Relaxed point defects in ZrO2 (Pca21)

Each is one defect in a periodic cell, named by the atoms that it adds and removes. Nearby atoms may have rearranged, and its site needn't be the most stable one. Unless it was free, the lattice is the bulk crystal's, which may come from another functional.

One interstitial Be atom (BeO64Zr32), loosely relaxed in r2SCAN:
97
Lattice="10.5737 0 0 5.2868 -10.1458 0 5.2868 0 -10.1966" pbc="T T T"
Zr 13.38 -6.289 -10.179
Zr 16.045 -3.891 -10.193
O 14.634 -9.985 -8.951
O 6.685 -0.175 -9
O 19.992 -9.762 -8.903
O 17.308 -5.308 -8.913
O 12.038 -5.197 -8.906
O 9.349 -4.926 -8.937
O 14.657 -4.877 -8.915
O 11.979 -0.217 -8.935
O 11.283 -7.784 -8.676
O 16.574 -7.946 -8.386
O 13.907 -7.284 -8.377
O 6.007 -2.881 -8.371
O 11.282 -2.89 -8.363
O 8.637 -2.211 -8.388
O 13.942 -2.108 -8.395
O 8.84 -7.429 -8.167
Be 10.111 -8.587 -8.002
Zr 7.728 -3.879 -7.651
Zr 13.106 -3.823 -7.658
Zr 10.368 -1.19 -7.668
Zr 12.907 -8.989 -7.604
Zr 18.157 -9.01 -7.597
Zr 15.663 -6.257 -7.647
Zr 10.464 -6.076 -7.615
Zr 5.164 -1.091 -7.619
O 9.062 -10.008 -6.366
O 14.437 -9.951 -6.38
O 6.513 -5.296 -6.383
O 11.836 -5.222 -6.353
O 14.442 -4.885 -6.377
O 9.19 -4.842 -6.391
O 11.738 -0.203 -6.376
O 6.642 -0.434 -6.282
O 7.187 -7.98 -5.783
O 12.511 -7.952 -5.846
O 15.15 -7.253 -5.819
O 9.911 -7.181 -5.784
O 7.268 -2.982 -5.776
O 12.512 -2.886 -5.834
O 4.586 -2.215 -5.822
O 9.883 -2.193 -5.815
Zr 10.751 -9.007 -5.244
Zr 15.968 -8.974 -5.093
Zr 8.126 -6.27 -5.13
Zr 13.388 -6.256 -5.1
Zr 5.468 -3.898 -5.108
Zr 10.745 -3.882 -5.081
Zr 8.123 -1.222 -5.082
Zr 13.376 -1.22 -5.091
O 9.361 -9.975 -3.86
O 11.979 -0.21 -3.866
O 14.626 -9.986 -3.818
O 6.717 -5.304 -3.819
O 12.007 -5.265 -3.815
O 9.353 -4.888 -3.824
O 14.644 -4.893 -3.826
O 6.713 -0.195 -3.809
O 11.305 -7.951 -3.28
O 8.648 -7.268 -3.307
O 13.939 -7.279 -3.305
O 6.006 -2.908 -3.265
O 11.303 -2.901 -3.272
O 3.362 -2.199 -3.265
O 5.971 -8.01 -3.236
O 8.656 -2.228 -3.235
Zr 7.815 -8.992 -2.648
Zr 13.03 -8.959 -2.572
Zr 5.135 -6.264 -2.576
Zr 10.418 -6.285 -2.567
Zr 7.771 -3.932 -2.555
Zr 13.073 -3.903 -2.55
Zr 5.149 -1.179 -2.588
Zr 10.41 -1.218 -2.577
O 1.288 -0.247 -1.36
O 9.171 -9.959 -1.308
O 14.463 -9.978 -1.293
O 6.497 -5.267 -1.256
O 11.816 -5.293 -1.266
O 3.866 -4.902 -1.275
O 9.15 -4.898 -1.26
O 6.517 -0.195 -1.277
O 7.262 -7.962 -0.84
O 4.539 -7.281 -0.787
O 12.519 -7.977 -0.696
O 9.874 -7.269 -0.727
O 1.957 -2.913 -0.716
O 7.238 -2.874 -0.719
O 4.596 -2.192 -0.737
O 9.893 -2.186 -0.713
Zr 5.532 -8.969 -0.244
Zr 10.711 -8.987 -0.026
Zr 13.38 -6.264 -0.034
Zr 5.46 -3.874 -0.01
Zr 2.823 -1.187 -0.028
Zr 8.106 -1.197 -0.029

One interstitial Be atom (BeO64Zr32, charge -2), loosely relaxed in r2SCAN:
97
Lattice="10.5737 0 0 5.2868 -10.1458 0 5.2868 0 -10.1966" pbc="T T T"
Zr 13.349 -6.3 -10.169
Zr 10.724 -3.91 -10.174
Zr 16.022 -3.895 -10.195
Zr 13.386 -1.203 -10.195
O 14.667 -10.003 -8.959
O 17.236 -5.252 -8.953
O 6.722 -0.233 -9.041
O 12.02 -5.215 -8.926
O 9.336 -4.857 -8.929
O 14.631 -4.88 -8.916
O 12.058 -0.165 -8.931
O 20.039 -9.709 -8.849
O 11.319 -7.833 -8.73
O 16.551 -7.968 -8.36
O 13.907 -7.292 -8.372
O 8.485 -7.091 -8.372
O 6.037 -2.888 -8.386
O 11.314 -2.85 -8.387
O 8.659 -2.2 -8.374
O 13.967 -2.141 -8.399
Be 10.386 -8.766 -7.87
Zr 15.671 -6.276 -7.674
Zr 7.764 -3.9 -7.674
Zr 13.066 -3.877 -7.679
Zr 10.431 -1.157 -7.665
Zr 12.933 -9.045 -7.626
Zr 18.371 -8.893 -7.603
Zr 5.196 -1.141 -7.609
Zr 10.337 -6.349 -7.535
O 14.478 -9.954 -6.385
O 6.505 -5.307 -6.39
O 11.821 -5.27 -6.386
O 9.155 -4.858 -6.366
O 14.436 -4.897 -6.386
O 11.798 -0.183 -6.389
O 9.113 -10.091 -6.345
O 6.691 -0.475 -6.293
O 12.497 -7.964 -5.868
O 7.276 -7.974 -5.752
O 15.166 -7.258 -5.816
O 7.28 -3.002 -5.76
O 12.507 -2.911 -5.845
O 4.587 -2.251 -5.809
O 9.904 -2.2 -5.822
O 9.919 -7.053 -5.502
Zr 10.709 -8.97 -5.277
Zr 16.012 -8.983 -5.126
Zr 13.373 -6.262 -5.134
Zr 8.088 -6.214 -5.065
Zr 5.468 -3.91 -5.116
Zr 10.738 -3.938 -5.13
Zr 8.147 -1.234 -5.091
Zr 13.364 -1.24 -5.1
O 9.346 -9.953 -3.863
O 11.979 -0.214 -3.875
O 14.643 -9.975 -3.828
O 6.684 -5.279 -3.798
O 11.991 -5.269 -3.836
O 14.625 -4.892 -3.839
O 9.325 -4.828 -3.787
O 6.703 -0.183 -3.832
O 5.969 -7.997 -3.271
O 11.285 -7.96 -3.255
O 13.914 -7.278 -3.322
O 5.996 -2.893 -3.269
O 11.296 -2.893 -3.307
O 3.353 -2.191 -3.257
O 8.591 -7.215 -3.207
O 8.634 -2.199 -3.217
Zr 7.804 -8.992 -2.645
Zr 13.017 -8.965 -2.578
Zr 5.105 -6.271 -2.577
Zr 10.393 -6.285 -2.574
Zr 13.052 -3.906 -2.562
Zr 5.148 -1.161 -2.595
Zr 10.41 -1.221 -2.583
Zr 7.755 -3.907 -2.526
O 1.282 -0.239 -1.377
O 9.172 -9.955 -1.31
O 14.445 -9.976 -1.275
O 6.474 -5.266 -1.263
O 11.773 -5.256 -1.299
O 3.859 -4.89 -1.288
O 6.511 -0.198 -1.279
O 9.117 -4.901 -1.242
O 7.254 -7.967 -0.854
O 4.537 -7.295 -0.819
O 12.507 -7.962 -0.732
O 9.88 -7.259 -0.702
O 1.954 -2.906 -0.738
O 7.244 -2.871 -0.711
O 4.616 -2.201 -0.746
O 9.9 -2.181 -0.729
Zr 5.52 -8.98 -0.233
Zr 10.747 -8.967 0
Zr 13.364 -6.248 -0.015
Zr 2.853 -1.207 -0.041

One interstitial Be atom (BeO64Zr32, charge -1, atomic moments summing to 0.7 μB), loosely relaxed in r2SCAN:
97
Lattice="10.5737 0 0 5.2868 -10.1458 0 5.2868 0 -10.1966" pbc="T T T"
Zr 13.358 -6.291 -10.176
Zr 10.731 -3.896 -10.192
Zr 16.031 -3.897 -10.194
O 6.706 -0.194 -9.012
O 14.657 -9.993 -8.949
O 17.259 -5.265 -8.935
O 12.017 -5.211 -8.914
O 9.342 -4.869 -8.927
O 14.636 -4.878 -8.917
O 12.039 -0.172 -8.931
O 20.031 -9.704 -8.844
O 11.3 -7.805 -8.727
O 16.549 -7.961 -8.37
O 13.903 -7.287 -8.373
O 6.022 -2.882 -8.374
O 11.305 -2.855 -8.386
O 8.645 -2.197 -8.37
O 13.957 -2.124 -8.394
O 8.578 -7.186 -8.348
Be 10.364 -8.739 -7.92
Zr 15.67 -6.264 -7.662
Zr 7.753 -3.893 -7.66
Zr 13.076 -3.857 -7.671
Zr 10.41 -1.17 -7.663
Zr 12.951 -9.016 -7.611
Zr 18.283 -8.931 -7.61
Zr 10.391 -6.222 -7.592
Zr 5.18 -1.138 -7.603
O 14.456 -9.954 -6.377
O 6.508 -5.3 -6.388
O 11.823 -5.255 -6.367
O 14.439 -4.888 -6.382
O 9.174 -4.846 -6.37
O 11.771 -0.185 -6.386
O 9.086 -10.047 -6.347
O 6.664 -0.456 -6.279
O 12.512 -7.963 -5.852
O 7.222 -7.975 -5.776
O 15.156 -7.255 -5.822
O 7.274 -2.991 -5.766
O 12.507 -2.898 -5.846
O 4.587 -2.234 -5.813
O 9.898 -2.192 -5.817
O 9.87 -7.159 -5.682
Zr 10.75 -9.007 -5.253
Zr 15.994 -8.975 -5.111
Zr 13.381 -6.258 -5.119
Zr 8.106 -6.244 -5.1
Zr 5.469 -3.908 -5.111
Zr 10.741 -3.913 -5.108
Zr 8.138 -1.234 -5.08
Zr 13.366 -1.229 -5.094
O 9.359 -9.97 -3.856
O 11.982 -0.211 -3.869
O 14.639 -9.983 -3.818
O 6.698 -5.291 -3.81
O 12 -5.268 -3.825
O 9.345 -4.867 -3.804
O 14.632 -4.892 -3.83
O 6.713 -0.189 -3.816
O 5.974 -8.003 -3.258
O 11.295 -7.952 -3.283
O 13.927 -7.281 -3.319
O 8.625 -7.245 -3.262
O 6 -2.902 -3.267
O 11.3 -2.896 -3.291
O 3.355 -2.197 -3.259
O 8.646 -2.219 -3.225
Zr 7.813 -8.989 -2.645
Zr 13.025 -8.959 -2.572
Zr 5.117 -6.27 -2.579
Zr 10.408 -6.284 -2.563
Zr 5.145 -1.176 -2.585
Zr 10.411 -1.223 -2.577
Zr 7.763 -3.926 -2.545
Zr 13.061 -3.908 -2.549
O 1.283 -0.245 -1.364
O 9.17 -9.956 -1.303
O 14.448 -9.98 -1.273
O 6.485 -5.269 -1.261
O 11.787 -5.265 -1.283
O 3.864 -4.895 -1.276
O 9.129 -4.9 -1.25
O 6.511 -0.201 -1.275
O 7.257 -7.962 -0.853
O 4.533 -7.294 -0.819
O 12.501 -7.965 -0.727
O 9.873 -7.263 -0.712
O 1.952 -2.905 -0.722
O 7.237 -2.876 -0.72
O 4.602 -2.196 -0.736
O 9.894 -2.181 -0.716
Zr 5.522 -8.969 -0.243
Zr 10.731 -8.975 -0.012
Zr 13.376 -6.268 -0.001
Zr 2.837 -1.196 -0.028
Zr 8.094 -1.212 -0.014

One interstitial Be atom (BeO64Zr32, charge +1, atomic moments summing to 0.7 μB), loosely relaxed in r2SCAN:
97
Lattice="10.5737 0 0 5.2868 -10.1458 0 5.2868 0 -10.1966" pbc="T T T"
O 14.647 -9.953 -8.955
O 20.047 -9.93 -8.995
O 6.755 -0.182 -8.968
O 11.992 -5.294 -8.915
O 17.31 -5.264 -8.926
O 9.348 -4.946 -8.921
O 14.633 -4.857 -8.936
O 11.934 -0.203 -8.924
O 16.517 -7.819 -8.544
O 13.861 -7.241 -8.372
O 6.009 -2.908 -8.4
O 11.279 -2.926 -8.358
O 8.656 -2.214 -8.411
O 13.926 -2.129 -8.346
O 11.141 -8.076 -8.226
O 8.715 -7.446 -8.233
Be 9.731 -8.714 -7.935
Zr 13.106 -8.989 -7.664
Zr 15.662 -6.203 -7.652
Zr 7.778 -3.907 -7.67
Zr 13.066 -3.863 -7.662
Zr 5.195 -1.23 -7.686
Zr 10.39 -1.211 -7.668
Zr 10.451 -6.15 -7.603
Zr 17.898 -8.928 -7.499
O 9.289 -9.67 -6.593
O 14.443 -9.997 -6.403
O 6.523 -5.271 -6.379
O 11.836 -5.24 -6.369
O 9.182 -4.866 -6.391
O 14.46 -4.841 -6.374
O 6.548 -0.206 -6.399
O 11.843 -0.358 -6.306
O 15.151 -7.241 -5.857
O 7.213 -2.895 -5.857
O 12.551 -7.969 -5.818
O 12.552 -2.918 -5.789
O 9.862 -2.215 -5.825
O 4.606 -2.114 -5.842
O 7.231 -7.961 -5.666
O 9.943 -7.168 -5.744
Zr 16.015 -8.974 -5.109
Zr 10.788 -8.93 -5.12
Zr 13.414 -6.26 -5.104
Zr 8.126 -6.235 -5.085
Zr 5.464 -3.886 -5.108
Zr 10.764 -3.876 -5.084
Zr 8.091 -1.203 -5.118
Zr 13.404 -1.195 -5.121
O 9.355 -9.961 -3.914
O 14.624 -9.991 -3.849
O 6.713 -5.261 -3.822
O 12.017 -5.277 -3.82
O 9.358 -4.874 -3.828
O 14.661 -4.889 -3.819
O 6.707 -0.196 -3.848
O 12.005 -0.205 -3.832
O 11.294 -7.98 -3.254
O 13.951 -7.278 -3.29
O 8.645 -7.245 -3.261
O 6.015 -2.884 -3.295
O 11.293 -2.918 -3.253
O 3.362 -2.197 -3.301
O 8.644 -2.209 -3.282
O 5.979 -7.998 -3.189
Zr 7.792 -8.967 -2.614
Zr 13.073 -8.983 -2.585
Zr 10.429 -6.261 -2.573
Zr 7.78 -3.895 -2.551
Zr 13.084 -3.91 -2.557
Zr 5.14 -1.185 -2.6
Zr 10.414 -1.211 -2.592
Zr 5.134 -6.268 -2.547
O 9.18 -9.966 -1.334
O 14.477 -9.972 -1.312
O 6.522 -5.264 -1.269
O 11.823 -5.303 -1.273
O 3.864 -4.924 -1.261
O 9.18 -4.879 -1.286
O 1.278 -0.244 -1.332
O 6.539 -0.221 -1.3
O 9.862 -7.265 -0.76
O 4.597 -2.212 -0.765
O 7.255 -7.983 -0.706
O 12.542 -7.998 -0.743
O 4.595 -7.276 -0.689
O 1.955 -2.907 -0.732
O 7.242 -2.892 -0.693
O 9.877 -2.184 -0.717
Zr 5.516 -9.019 -0.173
Zr 10.732 -8.975 -0.08
Zr 8.114 -6.256 -0.027
Zr 13.373 -6.307 -0.001
Zr 5.453 -3.901 -0.012
Zr 10.762 -3.903 -0.046
Zr 2.838 -1.197 -0.047
Zr 8.105 -1.181 -0.008

One interstitial Be atom (BeO128Zr64, charge +2), loosely relaxed in r2SCAN:
193
Lattice="0 10.1458 10.1966 0 10.1458 -10.1966 -10.5737 10.1458 0" pbc="T T T"
O -1.232 10.338 -8.907
O -3.861 15.043 -8.915
O -6.502 15.442 -8.909
O -9.175 20.093 -8.882
O -1.948 13.043 -8.361
O -7.212 18.203 -8.375
Zr -8.079 16.429 -7.651
Zr -0.178 8.954 -7.643
Zr -2.81 11.335 -7.641
Zr -5.447 14.049 -7.643
O -1.436 10.332 -6.356
O -4.066 15.038 -6.359
O -6.709 15.42 -6.363
O -9.384 20.108 -6.327
O -0.71 7.948 -5.819
O -3.351 12.336 -5.801
O -5.986 13.045 -5.796
O -0.719 13.041 -5.809
O -8.626 17.422 -5.822
O -3.339 17.409 -5.8
O -5.978 18.106 -5.845
O -8.659 22.491 -5.777
Zr -2.485 8.945 -5.105
Zr -5.117 11.333 -5.108
Zr -7.759 14.047 -5.096
Zr -2.482 14.042 -5.094
Zr -10.407 16.403 -5.105
Zr -5.117 16.407 -5.101
Zr -7.763 19.108 -5.088
Zr -10.438 21.496 -5.068
O -1.215 5.273 -3.819
O -3.862 9.96 -3.841
O -6.509 10.342 -3.836
O -1.216 10.325 -3.82
O -9.143 15.038 -3.812
O -3.876 15.012 -3.801
O -6.491 15.398 -3.819
O -1.225 15.409 -3.806
O -9.139 20.111 -3.805
O -3.851 20.109 -3.814
O -6.492 20.48 -3.834
O -9.147 25.179 -3.806
O -1.923 7.964 -3.26
O -1.917 13.024 -3.282
O -9.843 17.42 -3.276
O -4.57 17.409 -3.266
O -7.199 18.104 -3.288
O -1.922 18.105 -3.253
O -7.205 23.175 -3.285
O -4.578 12.311 -3.222
O -7.208 13.046 -3.208
O -9.87 22.477 -3.241
Zr -0.173 3.894 -2.559
Zr -2.797 6.258 -2.553
Zr -5.442 8.952 -2.572
Zr -0.138 8.978 -2.556
Zr -8.054 11.307 -2.58
Zr -2.751 11.309 -2.601
Zr -5.424 14.035 -2.564
Zr -8.085 16.434 -2.579
Zr -2.801 16.405 -2.552
Zr -0.153 14.042 -2.535
Zr -5.43 19.122 -2.549
Zr -8.077 21.484 -2.546
O -1.411 5.263 -1.265
O -3.957 9.893 -1.312
O -6.659 10.33 -1.31
O -1.381 10.352 -1.27
O -9.351 15.043 -1.27
O -6.664 15.417 -1.293
O -1.418 15.424 -1.259
O -9.33 20.096 -1.258
O -4.057 20.111 -1.267
O -6.698 20.485 -1.275
O -9.345 25.193 -1.26
O -4.067 14.999 -1.248
O -3.298 12.347 -0.759
O -0.645 2.901 -0.697
O -3.326 7.243 -0.697
O -5.973 7.987 -0.698
O -0.682 7.967 -0.728
O -0.69 13.051 -0.702
O -8.613 17.378 -0.708
O -3.34 17.403 -0.722
O -5.986 18.11 -0.722
O -0.691 18.124 -0.701
O -8.626 22.49 -0.719
O -3.332 22.49 -0.72
O -5.986 23.186 -0.719
O -8.633 27.577 -0.726
O -8.48 12.28 -0.506
O -6.075 12.906 -0.528
Zr -4.863 11.264 -0.053
Zr -2.476 3.897 0.009
Zr -5.111 6.26 -0.002
Zr -2.421 8.931 -0.009
Zr -7.774 8.97 -0.028
Zr -10.436 11.329 0.045
Zr -2.444 14.067 0.017
Zr -7.825 14.288 -0.011
Zr -10.434 16.427 0.018
Zr -5.092 16.432 -0.001
Zr -7.759 19.115 0.001
Zr -2.479 19.118 0.003
Zr -10.393 21.484 0.003
Zr -5.117 21.486 0.004
Zr -7.761 24.194 0.005
Zr -10.402 26.558 0.008
Be -7.163 12.003 0.356
O -6.636 10.621 1.131
O -1.222 5.274 1.29
O -3.869 9.938 1.273
O -1.216 10.342 1.29
O -3.859 15.036 1.285
O -9.169 15.081 1.308
O -6.524 15.413 1.27
O -1.208 15.411 1.285
O -9.138 20.118 1.288
O -3.859 20.111 1.281
O -6.502 20.489 1.275
O -9.133 25.195 1.288
O -7.295 12.983 1.707
O -1.922 7.96 1.828
O -4.528 12.332 1.813
O -1.919 13.036 1.841
O -9.866 17.436 1.832
O -4.574 17.41 1.824
O -7.221 18.115 1.835
O -1.932 18.1 1.829
O -9.851 22.49 1.838
O -4.582 22.488 1.839
O -7.215 23.194 1.837
O -9.849 27.559 1.837
O -4.583 7.273 1.858
O -9.917 12.322 1.897
Zr -5.439 14.016 2.527
Zr -5.443 19.119 2.542
Zr -0.183 3.902 2.572
Zr -2.804 6.266 2.557
Zr -5.445 8.96 2.559
Zr -0.151 8.984 2.566
Zr -2.772 11.343 2.582
Zr -0.142 14.04 2.557
Zr -2.802 16.401 2.555
Zr -8.099 16.454 2.595
Zr -8.082 21.488 2.555
Zr -8.188 11.311 2.664
O -1.429 5.268 3.84
O -4.067 9.967 3.829
O -6.721 10.309 3.793
O -9.36 15.039 3.848
O -4.082 15.011 3.816
O -6.711 15.392 3.816
O -1.42 15.405 3.832
O -9.346 20.119 3.843
O -4.069 20.104 3.824
O -6.698 20.485 3.823
O -9.335 25.194 3.829
O -1.413 10.341 3.854
O -6.028 12.992 4.299
O -0.701 7.961 4.384
O -3.341 12.337 4.387
O -0.687 13.038 4.398
O -8.639 17.413 4.396
O -3.353 17.395 4.375
O -5.998 18.094 4.371
O -8.622 22.485 4.41
Zr -2.467 8.959 5.115
Zr -5.117 11.338 5.096
Zr -2.474 14.043 5.098
Zr -7.763 14.057 5.11
Zr -10.423 16.409 5.117
Zr -5.12 16.395 5.088
Zr -7.757 19.12 5.089
Zr -10.399 21.484 5.121
O -1.202 10.337 6.399
O -3.854 15.032 6.373
O -6.502 15.405 6.371
O -9.134 20.102 6.387
O -4.566 12.346 6.912
O -1.915 13.033 6.932
O -9.86 17.413 6.94
O -4.57 17.402 6.927
O -7.208 18.108 6.931
O -9.831 22.481 6.992
Zr -8.09 16.405 7.647
Zr -0.15 8.97 7.665
Zr -2.796 11.332 7.652
Zr -5.435 14.039 7.652
O -1.417 10.344 8.944
O -4.058 15.034 8.927
O -6.7 15.423 8.929
O -9.334 20.156 8.94
